Relaxed structures from a DFT study of Be on Ga's site at the I2 stacking fault on (0001) in GaN (P63mc)

They can include metastable forms and reference structures, such as a clean host or a free molecule. Learned potentials proposed many of the starting structures, and made any amorphous part.

A guest at one site (BeGa119N120, charge -1), relaxed in r2SCAN:
240
Lattice="9.551 -5.5143 0 0 11.0286 0 -1.5918 -0.9191 25.9299" pbc="T T T"
N 4.776 -2.757 1.947
N 7.959 -2.757 1.947
N 0.001 0 1.946
N 3.184 0 1.946
N 6.368 0 1.947
N 1.593 2.757 1.946
N 4.777 2.758 1.947
N 7.96 2.757 1.947
N 0 5.514 1.947
N 3.185 5.515 1.947
N 6.368 5.515 1.947
N 1.593 8.271 1.947
Ga 6.368 -3.676 2.594
Ga 1.593 -0.919 2.592
Ga 4.776 -0.919 2.593
Ga 7.96 -0.919 2.594
Ga 0.001 1.838 2.592
Ga 3.184 1.838 2.592
Ga 6.368 1.838 2.594
Ga 1.593 4.595 2.593
Ga 4.776 4.596 2.594
Ga 7.96 4.596 2.593
Ga 0.001 7.352 2.594
Ga 3.184 7.352 2.594
N 6.368 -3.676 4.543
N 1.593 -0.919 4.54
N 4.776 -0.919 4.541
N 7.96 -0.918 4.543
N 0.001 1.838 4.54
N 3.185 1.838 4.54
N 6.369 1.839 4.543
N 1.593 4.595 4.541
N 4.777 4.596 4.543
N 7.96 4.596 4.541
N 0.001 7.352 4.543
N 3.185 7.352 4.543
Ga 4.776 -2.756 5.193
Ga 7.961 -2.757 5.192
Ga 0.001 0.001 5.192
Ga 3.184 0.001 5.192
Ga 6.367 0 5.193
Ga 1.593 2.757 5.192
Ga 4.776 2.757 5.192
Ga 7.96 2.759 5.193
Ga 0.002 5.513 5.193
Ga 3.183 5.513 5.193
Ga 6.37 5.514 5.193
Ga 1.593 8.273 5.192
N 4.774 -2.754 7.14
N 7.96 -2.757 7.138
N 0.003 0.002 7.135
N 3.182 0.002 7.135
N 6.365 0 7.14
N 1.593 2.755 7.135
N 4.776 2.757 7.138
N 7.962 2.76 7.14
N 0.002 5.512 7.14
N 3.183 5.512 7.14
N 6.372 5.515 7.14
N 1.593 8.272 7.138
Ga 6.367 -3.674 7.789
Ga 1.593 -0.916 7.795
Ga 4.768 -0.914 7.799
Ga 7.958 -0.919 7.789
Ga 0.003 1.837 7.795
Ga 3.182 1.837 7.795
Ga 6.369 1.84 7.789
Ga 1.593 4.586 7.799
Ga 4.778 4.595 7.789
Ga 7.968 4.6 7.799
Ga 0.002 7.351 7.789
Ga 3.183 7.351 7.789
N 6.364 -3.672 9.733
N 1.593 -0.92 9.733
N 4.761 -0.91 9.745
N 7.954 -0.917 9.733
N 0 1.839 9.733
N 3.185 1.839 9.733
N 6.372 1.843 9.733
N 1.593 4.578 9.745
N 4.782 4.597 9.733
N 7.976 4.605 9.745
N 0.002 7.347 9.733
N 3.183 7.347 9.733
Ga 4.77 -2.751 10.381
Ga 7.961 -2.758 10.379
Ga 0.026 0.015 10.432
Ga 3.159 0.015 10.432
Ga 6.36 0.003 10.381
Ga 1.593 2.729 10.432
Ga 4.775 2.757 10.379
Ga 7.967 2.763 10.381
Ga 0.002 5.506 10.381
Ga 3.183 5.506 10.381
Ga 6.376 5.517 10.381
Ga 1.593 8.274 10.379
N 7.957 -2.755 12.324
N 4.761 -2.747 12.329
N 6.352 0.008 12.329
N 4.779 2.759 12.324
N 7.975 2.767 12.329
N 0.002 5.497 12.329
N 3.183 5.497 12.329
N 6.384 5.522 12.329
N 1.593 8.268 12.324
N 0.099 0.057 12.365
N 3.087 0.057 12.365
N 1.593 2.644 12.365
Ga 8.018 -4.602 12.957
Ga 3.161 -1.784 12.957
Ga 6.366 -1.837 12.96
Be 1.592 0.919 12.965
Ga 4.718 0.912 12.957
Ga 7.96 0.919 12.961
Ga 0.036 3.629 12.957
Ga 3.149 3.629 12.957
Ga 6.37 3.677 12.96
Ga 1.593 6.432 12.96
Ga 4.776 6.434 12.961
Ga 0.024 9.245 12.957
N 1.593 0.919 14.8
N 7.961 -4.595 14.916
N 3.184 -1.837 14.916
N 6.368 -1.838 14.916
N 4.775 0.919 14.916
N 7.96 0.919 14.917
N 0.001 3.675 14.916
N 3.184 3.675 14.916
N 6.368 3.676 14.916
N 1.593 6.434 14.916
N 4.776 6.434 14.917
N 0.001 9.192 14.916
Ga 6.375 -3.678 15.545
Ga 1.593 -0.877 15.507
Ga 4.773 -0.917 15.546
Ga 7.965 -0.923 15.545
Ga 0.037 1.817 15.507
Ga 3.148 1.817 15.507
Ga 6.362 1.836 15.545
Ga 1.593 4.592 15.546
Ga 4.771 4.591 15.545
Ga 7.963 4.597 15.546
Ga 0.002 7.359 15.545
Ga 3.183 7.359 15.545
N 6.368 -3.676 17.506
N 1.592 -0.913 17.489
N 4.777 -0.919 17.506
N 7.96 -0.919 17.506
N 0.006 1.835 17.489
N 3.179 1.835 17.489
N 6.368 1.838 17.506
N 1.592 4.596 17.506
N 4.776 4.595 17.506
N 7.959 4.595 17.506
N 0.001 7.353 17.506
N 3.184 7.353 17.506
Ga 7.966 -4.592 18.128
Ga 3.179 -1.834 18.128
Ga 6.368 -1.838 18.137
Ga 1.593 0.919 18.13
Ga 4.77 0.922 18.128
Ga 7.96 0.919 18.136
Ga 0.002 3.669 18.128
Ga 3.183 3.669 18.128
Ga 6.368 3.677 18.137
Ga 1.593 6.433 18.137
Ga 4.776 6.434 18.136
Ga 0.006 9.195 18.128
N 7.961 -4.594 20.092
N 3.183 -1.837 20.092
N 6.368 -1.838 20.097
N 1.593 0.919 20.094
N 4.775 0.92 20.092
N 7.96 0.919 20.097
N 0.001 3.675 20.092
N 3.184 3.675 20.092
N 6.368 3.677 20.097
N 1.593 6.433 20.097
N 4.776 6.434 20.097
N 0.002 9.191 20.092
Ga 6.369 -3.677 20.729
Ga 1.593 -0.918 20.729
Ga 4.775 -0.918 20.727
Ga 7.961 -0.92 20.729
Ga 0.001 1.838 20.729
Ga 3.184 1.838 20.729
Ga 6.367 1.838 20.729
Ga 1.593 4.594 20.727
Ga 4.775 4.595 20.729
Ga 7.961 4.596 20.727
Ga 0.001 7.354 20.729
Ga 3.184 7.354 20.729
N 6.368 -3.676 22.688
N 1.593 -0.919 22.688
N 4.776 -0.919 22.687
N 7.96 -0.919 22.688
N 0.001 1.838 22.688
N 3.184 1.838 22.688
N 6.368 1.838 22.688
N 1.593 4.595 22.687
N 4.776 4.595 22.688
N 7.96 4.596 22.687
N 0.001 7.353 22.688
N 3.184 7.353 22.688
Ga 7.96 -4.595 23.326
Ga 3.184 -1.838 23.326
Ga 6.368 -1.838 23.325
Ga 1.593 0.919 23.326
Ga 4.776 0.919 23.326
Ga 7.96 0.919 23.326
Ga 0.001 3.676 23.326
Ga 3.184 3.676 23.326
Ga 6.368 3.676 23.325
Ga 1.593 6.433 23.325
Ga 4.776 6.434 23.326
Ga 0.001 9.191 23.326
N 7.96 -4.595 25.282
N 3.185 -1.838 25.282
N 6.368 -1.838 25.281
N 1.593 0.919 25.282
N 4.776 0.919 25.282
N 7.96 0.919 25.282
N 0.001 3.677 25.282
N 3.184 3.676 25.282
N 6.368 3.676 25.281
N 1.593 6.433 25.281
N 4.776 6.434 25.282
N 0.001 9.191 25.282
Ga 3.184 -3.676 25.924
Ga 6.368 -3.676 25.924
Ga -1.591 -0.919 25.924
Ga 1.593 -0.919 25.924
Ga 4.776 -0.919 25.924
Ga 0.001 1.838 25.924
Ga 3.185 1.838 25.924
Ga 6.368 1.838 25.924
Ga -1.591 4.595 25.924
Ga 1.593 4.596 25.924
Ga 4.776 4.596 25.924
Ga 0.001 7.352 25.924

A guest at one site (BeGa119N120, charge -1), relaxed in r2SCAN:
240
Lattice="9.551 -5.5143 0 0 11.0286 0 -1.5918 -0.9191 25.9299" pbc="T T T"
Ga 4.776 -2.757 0.002
Ga 7.959 -2.757 0
Ga 0 0 -0.001
Ga 3.184 0 0.001
Ga 6.367 0 0.002
Ga 1.592 2.757 0.001
Ga 4.775 2.757 0.002
Ga 7.959 2.756 0
Ga 0 5.514 0.002
Ga 3.184 5.514 0.002
Ga 6.367 5.514 0
Ga 1.592 8.271 0
N 7.958 -2.757 1.949
N 0 0 1.947
N 3.184 0 1.949
N 1.593 2.757 1.949
N 7.959 2.756 1.949
N 6.367 5.515 1.949
N 1.592 8.27 1.949
N 4.775 -2.757 1.952
N 6.367 0 1.952
N 4.776 2.757 1.952
N 0 5.514 1.952
N 3.184 5.514 1.952
Ga 6.368 -3.677 2.602
Ga 1.592 -0.919 2.597
Ga 4.775 -0.919 2.602
Ga 7.959 -0.92 2.602
Ga 0 1.838 2.597
Ga 3.183 1.837 2.602
Ga 6.369 1.838 2.602
Ga 1.592 4.594 2.602
Ga 4.776 4.596 2.602
Ga 7.959 4.595 2.597
Ga 0 7.353 2.602
Ga 3.183 7.353 2.602
N 6.369 -3.677 4.549
N 1.592 -0.919 4.539
N 4.774 -0.918 4.548
N 7.959 -0.921 4.548
N 0 1.838 4.539
N 3.182 1.837 4.549
N 6.369 1.839 4.548
N 1.592 4.593 4.548
N 4.777 4.596 4.548
N 7.959 4.595 4.539
N 0 7.354 4.549
N 3.182 7.353 4.548
Ga 4.776 -2.758 5.197
Ga 7.965 -2.762 5.204
Ga 0 0 5.193
Ga 3.177 -0.003 5.204
Ga 6.367 0 5.199
Ga 1.587 2.753 5.204
Ga 4.775 2.756 5.197
Ga 7.96 2.764 5.204
Ga 0 5.515 5.197
Ga 3.184 5.514 5.199
Ga 6.374 5.512 5.204
Ga 1.591 8.278 5.204
N 4.775 -2.757 7.141
N 7.967 -2.765 7.147
N 0 0 7.119
N 3.173 -0.003 7.147
N 6.368 0 7.145
N 1.584 2.749 7.147
N 4.776 2.757 7.141
N 7.962 2.767 7.147
N 0 5.513 7.141
N 3.184 5.514 7.145
N 6.378 5.511 7.147
N 1.589 8.282 7.147
Ga 6.369 -3.677 7.791
Ga 1.565 -0.903 7.838
Ga 4.768 -0.917 7.791
Ga 7.961 -0.927 7.791
Ga 0 1.806 7.838
Ga 3.182 1.837 7.791
Ga 6.374 1.843 7.791
Ga 1.59 4.587 7.791
Ga 4.784 4.598 7.791
Ga 7.987 4.611 7.838
Ga 0 7.354 7.791
Ga 3.178 7.358 7.791
N 6.364 -3.674 9.734
N 4.76 -0.912 9.737
N 7.961 -0.937 9.737
N 3.187 1.84 9.734
N 6.382 1.848 9.737
N 1.59 4.578 9.737
N 4.792 4.602 9.737
N 0 7.348 9.734
N 3.17 7.363 9.737
N 1.494 -0.863 9.77
N 0 1.725 9.77
N 8.057 4.652 9.77
Ga 4.774 -2.756 10.367
Ga 7.995 -2.804 10.361
Be 0 0 10.37
Ga 3.126 -0.008 10.361
Ga 6.367 0 10.365
Ga 1.556 2.71 10.361
Ga 4.777 2.758 10.367
Ga 7.982 2.811 10.361
Ga 0 5.512 10.367
Ga 3.184 5.514 10.365
Ga 6.426 5.507 10.361
Ga 1.569 8.325 10.361
N 0 0 12.203
N 4.776 -2.758 12.323
N 7.961 -2.758 12.321
N 3.182 -0.001 12.321
N 6.367 0 12.322
N 1.59 2.756 12.321
N 4.775 2.757 12.323
N 7.959 2.759 12.321
N 0 5.515 12.323
N 3.184 5.514 12.322
N 6.369 5.513 12.321
N 1.592 8.273 12.321
Ga 7.996 -4.617 12.91
Ga 6.374 -1.843 12.949
Ga 1.555 0.898 12.909
Ga 4.769 0.916 12.949
Ga 7.96 0.926 12.949
Ga 3.177 3.672 12.949
Ga 1.591 6.441 12.949
Ga 4.782 6.43 12.949
Ga 0 9.233 12.91
Ga 3.181 -1.837 12.951
Ga 0 3.673 12.951
Ga 6.37 3.678 12.951
N 7.964 -4.598 14.894
N 3.185 -1.839 14.914
N 6.369 -1.838 14.913
N 1.586 0.916 14.894
N 4.775 0.918 14.913
N 7.958 0.92 14.913
N 0 3.677 14.914
N 3.182 3.676 14.913
N 6.366 3.675 14.914
N 1.592 6.435 14.913
N 4.776 6.432 14.913
N 0 9.196 14.894
Ga 6.376 -3.681 15.536
Ga 1.588 -0.917 15.537
Ga 4.776 -0.921 15.546
Ga 7.96 -0.918 15.546
Ga 0 1.834 15.537
Ga 3.175 1.833 15.536
Ga 6.366 1.838 15.546
Ga 1.591 4.596 15.546
Ga 4.775 4.594 15.546
Ga 7.963 4.597 15.537
Ga 0 7.362 15.536
Ga 3.185 7.352 15.546
N 6.369 -3.678 17.5
N 1.591 -0.919 17.501
N 4.776 -0.92 17.506
N 7.959 -0.919 17.506
N 0 1.838 17.502
N 3.182 1.837 17.5
N 6.367 1.838 17.506
N 1.591 4.596 17.506
N 4.775 4.595 17.506
N 7.959 4.595 17.502
N 0 7.354 17.5
N 3.184 7.352 17.506
Ga 7.96 -4.596 18.137
Ga 3.182 -1.838 18.138
Ga 6.368 -1.84 18.138
Ga 1.591 0.918 18.137
Ga 4.774 0.919 18.138
Ga 7.96 0.92 18.138
Ga 0 3.675 18.138
Ga 3.183 3.674 18.138
Ga 6.368 3.677 18.138
Ga 1.591 6.434 18.138
Ga 4.777 6.433 18.138
Ga 0 9.191 18.137
N 7.959 -4.595 20.096
N 3.183 -1.838 20.096
N 6.367 -1.839 20.096
N 1.592 0.919 20.096
N 4.775 0.919 20.096
N 7.959 0.919 20.096
N 0 3.676 20.096
N 3.183 3.676 20.096
N 6.368 3.676 20.097
N 1.591 6.433 20.096
N 4.776 6.433 20.096
N 0 9.191 20.096
Ga 6.368 -3.677 20.735
Ga 1.592 -0.919 20.735
Ga 4.775 -0.919 20.734
Ga 7.959 -0.919 20.734
Ga 0 1.838 20.735
Ga 3.183 1.838 20.735
Ga 6.367 1.838 20.734
Ga 1.592 4.595 20.734
Ga 4.775 4.595 20.734
Ga 7.959 4.595 20.735
Ga 0 7.353 20.735
Ga 3.184 7.352 20.734
N 6.367 -3.676 22.69
N 1.592 -0.919 22.69
N 4.775 -0.919 22.69
N 7.959 -0.919 22.69
N 0 1.838 22.69
N 3.184 1.838 22.69
N 6.367 1.838 22.69
N 1.592 4.595 22.69
N 4.775 4.595 22.69
N 7.959 4.595 22.69
N 0 7.352 22.69
N 3.183 7.352 22.69
Ga 7.959 -4.595 23.332
Ga 3.184 -1.838 23.333
Ga 6.367 -1.838 23.333
Ga 1.592 0.919 23.333
Ga 4.775 0.919 23.333
Ga 7.959 0.919 23.332
Ga 0 3.676 23.333
Ga 3.183 3.676 23.333
Ga 6.367 3.676 23.332
Ga 1.592 6.433 23.333
Ga 4.775 6.433 23.332
Ga 0 9.19 23.332
N 7.959 -4.595 25.284
N 3.184 -1.839 25.285
N 6.367 -1.838 25.285
N 1.592 0.919 25.285
N 4.775 0.919 25.285
N 7.959 0.918 25.284
N 0 3.676 25.285
N 3.183 3.676 25.285
N 6.367 3.676 25.284
N 1.592 6.433 25.285
N 4.775 6.433 25.284
N 0 9.19 25.284

A guest at one site (BeGa119N120, charge -1), relaxed in r2SCAN:
240
Lattice="9.551 -5.5143 0 0 11.0286 0 -1.5918 -0.9191 25.9299" pbc="T T T"
N 4.776 -2.757 1.944
N 7.96 -2.757 1.944
N 0.001 0 1.944
N 3.184 0 1.944
N 6.368 0 1.944
N 1.592 2.757 1.944
N 4.776 2.757 1.944
N 7.96 2.757 1.944
N 0.001 5.514 1.944
N 3.184 5.514 1.944
N 6.368 5.514 1.944
N 1.592 8.271 1.944
Ga 6.368 -3.676 2.587
Ga 1.592 -0.919 2.586
Ga 4.776 -0.919 2.587
Ga 7.96 -0.919 2.586
Ga 0.001 1.838 2.586
Ga 3.184 1.838 2.587
Ga 6.368 1.838 2.587
Ga 1.592 4.595 2.587
Ga 4.776 4.595 2.587
Ga 7.96 4.595 2.587
Ga 0.001 7.352 2.587
Ga 3.184 7.352 2.586
N 6.368 -3.676 4.54
N 1.593 -0.919 4.539
N 4.776 -0.919 4.539
N 7.96 -0.919 4.539
N 0.001 1.838 4.539
N 3.184 1.838 4.539
N 6.368 1.838 4.539
N 1.592 4.595 4.539
N 4.776 4.595 4.539
N 7.96 4.595 4.539
N 0.001 7.352 4.54
N 3.184 7.352 4.539
Ga 4.776 -2.757 5.186
Ga 7.96 -2.757 5.186
Ga 0.001 0 5.185
Ga 3.184 0 5.186
Ga 6.368 0 5.185
Ga 1.592 2.757 5.186
Ga 4.776 2.757 5.186
Ga 7.96 2.758 5.186
Ga 0 5.514 5.186
Ga 3.184 5.514 5.185
Ga 6.368 5.514 5.186
Ga 1.593 8.272 5.186
N 4.775 -2.757 7.135
N 7.96 -2.756 7.135
N 0.002 0.001 7.134
N 3.184 0 7.135
N 6.367 0.001 7.134
N 1.593 2.757 7.135
N 4.776 2.757 7.135
N 7.96 2.758 7.135
N 0 5.514 7.135
N 3.184 5.513 7.134
N 6.369 5.514 7.135
N 1.593 8.271 7.135
Ga 6.368 -3.676 7.783
Ga 1.593 -0.919 7.786
Ga 4.776 -0.919 7.786
Ga 7.958 -0.918 7.786
Ga 0.001 1.838 7.786
Ga 3.184 1.838 7.786
Ga 6.367 1.838 7.786
Ga 1.592 4.595 7.786
Ga 4.776 4.595 7.786
Ga 7.962 4.597 7.786
Ga 3.184 7.35 7.786
Ga 0.001 7.352 7.783
N 6.368 -3.676 9.729
N 1.594 -0.92 9.732
N 4.775 -0.92 9.732
N 7.954 -0.916 9.734
N 0.001 1.84 9.732
N 3.184 1.838 9.731
N 6.368 1.84 9.732
N 1.591 4.594 9.732
N 4.777 4.594 9.732
N 7.965 4.599 9.734
N 3.184 7.346 9.734
N 0.001 7.352 9.729
Ga 4.775 -2.759 10.379
Ga 7.958 -2.755 10.379
Ga 0.008 0.004 10.391
Ga 3.184 0.002 10.389
Ga 6.36 0.004 10.391
Ga 1.594 2.756 10.389
Ga 4.774 2.756 10.389
Ga 7.961 2.759 10.379
Ga -0.002 5.515 10.379
Ga 3.184 5.506 10.391
Ga 6.37 5.515 10.379
Ga 1.593 8.269 10.379
N 4.775 -2.763 12.325
N 7.955 -2.753 12.325
N 0.016 0.009 12.338
N 3.184 -0.001 12.328
N 6.353 0.009 12.338
N 1.592 2.758 12.328
N 4.777 2.758 12.328
N 7.964 2.761 12.325
N -0.005 5.516 12.325
N 3.184 5.496 12.338
N 6.374 5.516 12.325
N 1.593 8.266 12.325
Ga 7.968 -4.592 12.977
Ga 3.184 -1.837 12.973
Ga 6.361 -1.832 12.977
Ga 1.617 0.933 13.028
Ga 4.752 0.933 13.028
Ga 7.952 0.922 12.977
Ga 3.184 3.648 13.028
Ga 0.001 3.676 12.973
Ga 6.367 3.676 12.973
Ga 1.594 6.425 12.977
Ga 4.775 6.425 12.977
Ga 0.007 9.196 12.977
N 7.976 -4.587 14.924
N 3.184 -1.844 14.917
N 6.352 -1.828 14.924
N 7.944 0.928 14.924
N -0.004 3.679 14.917
N 6.373 3.679 14.917
N 1.593 6.415 14.924
N 4.775 6.415 14.924
N 0.016 9.2 14.924
N 1.689 0.975 14.962
N 4.679 0.975 14.962
N 3.184 3.564 14.962
Ga 6.368 -3.676 15.557
Ga 1.618 -0.868 15.553
Ga 4.751 -0.867 15.553
Ga 7.957 -0.917 15.556
Ga 0.058 1.834 15.553
Be 3.184 1.838 15.564
Ga 6.31 1.834 15.553
Ga 1.624 4.547 15.553
Ga 4.744 4.547 15.553
Ga 7.963 4.597 15.556
Ga 3.184 7.349 15.556
Ga 0.001 7.352 15.557
N 3.184 1.838 17.396
N 6.368 -3.676 17.512
N 1.594 -0.919 17.51
N 4.774 -0.919 17.51
N 7.958 -0.918 17.51
N 0.001 1.84 17.51
N 6.367 1.84 17.51
N 1.591 4.594 17.51
N 4.777 4.594 17.51
N 7.961 4.596 17.51
N 0.001 7.352 17.512
N 3.184 7.35 17.51
Ga 7.966 -4.592 18.137
Ga 3.184 -1.837 18.136
Ga 6.362 -1.834 18.137
Ga 1.629 0.94 18.096
Ga 4.74 0.94 18.096
Ga 7.953 0.922 18.137
Ga 3.184 3.634 18.096
Ga 0.002 3.675 18.136
Ga 6.367 3.675 18.137
Ga 1.593 6.426 18.137
Ga 4.775 6.426 18.137
Ga 0.006 9.195 18.137
N 7.96 -4.595 20.098
N 3.184 -1.839 20.097
N 6.368 -1.838 20.098
N 1.597 0.922 20.08
N 4.771 0.922 20.08
N 7.959 0.919 20.098
N -0.001 3.677 20.097
N 3.184 3.671 20.08
N 6.369 3.677 20.097
N 1.592 6.433 20.098
N 4.776 6.433 20.098
N 0.001 9.191 20.098
Ga 6.368 -3.676 20.728
Ga 1.594 -0.912 20.719
Ga 4.775 -0.912 20.719
Ga 7.96 -0.919 20.728
Ga 0.007 1.836 20.719
Ga 3.184 1.838 20.721
Ga 6.361 1.836 20.719
Ga 1.598 4.591 20.719
Ga 4.77 4.591 20.719
Ga 7.96 4.595 20.728
Ga 0.001 7.352 20.728
Ga 3.184 7.353 20.728
N 6.368 -3.676 22.689
N 1.592 -0.918 22.684
N 4.776 -0.918 22.684
N 7.96 -0.919 22.689
N 0.002 1.837 22.684
N 3.184 1.838 22.686
N 6.367 1.837 22.684
N 1.594 4.594 22.684
N 4.775 4.594 22.684
N 7.96 4.595 22.689
N 0.001 7.352 22.689
N 3.184 7.352 22.689
Ga 7.961 -4.595 23.321
Ga 3.184 -1.837 23.319
Ga 6.367 -1.837 23.321
Ga 1.593 0.919 23.32
Ga 4.775 0.919 23.32
Ga 7.958 0.92 23.321
Ga 0.002 3.675 23.319
Ga 3.184 3.675 23.32
Ga 6.367 3.675 23.319
Ga 1.592 6.432 23.321
Ga 4.776 6.432 23.321
Ga 0.002 9.191 23.321
N 7.96 -4.595 25.28
N 3.184 -1.838 25.279
N 6.367 -1.838 25.28
N 1.593 0.919 25.28
N 4.776 0.919 25.28
N 7.959 0.919 25.28
N 0.001 3.676 25.279
N 3.184 3.676 25.28
N 6.368 3.676 25.279
N 1.592 6.433 25.28
N 4.776 6.433 25.28
N 0.001 9.191 25.28
Ga 3.184 -3.676 25.917
Ga 6.368 -3.676 25.918
Ga -1.591 -0.919 25.917
Ga 1.593 -0.919 25.918
Ga 4.776 -0.919 25.918
Ga 0.001 1.838 25.918
Ga 3.184 1.838 25.918
Ga 6.368 1.838 25.918
Ga -1.591 4.595 25.917
Ga 1.592 4.595 25.918
Ga 4.776 4.595 25.918
Ga 0.001 7.352 25.918
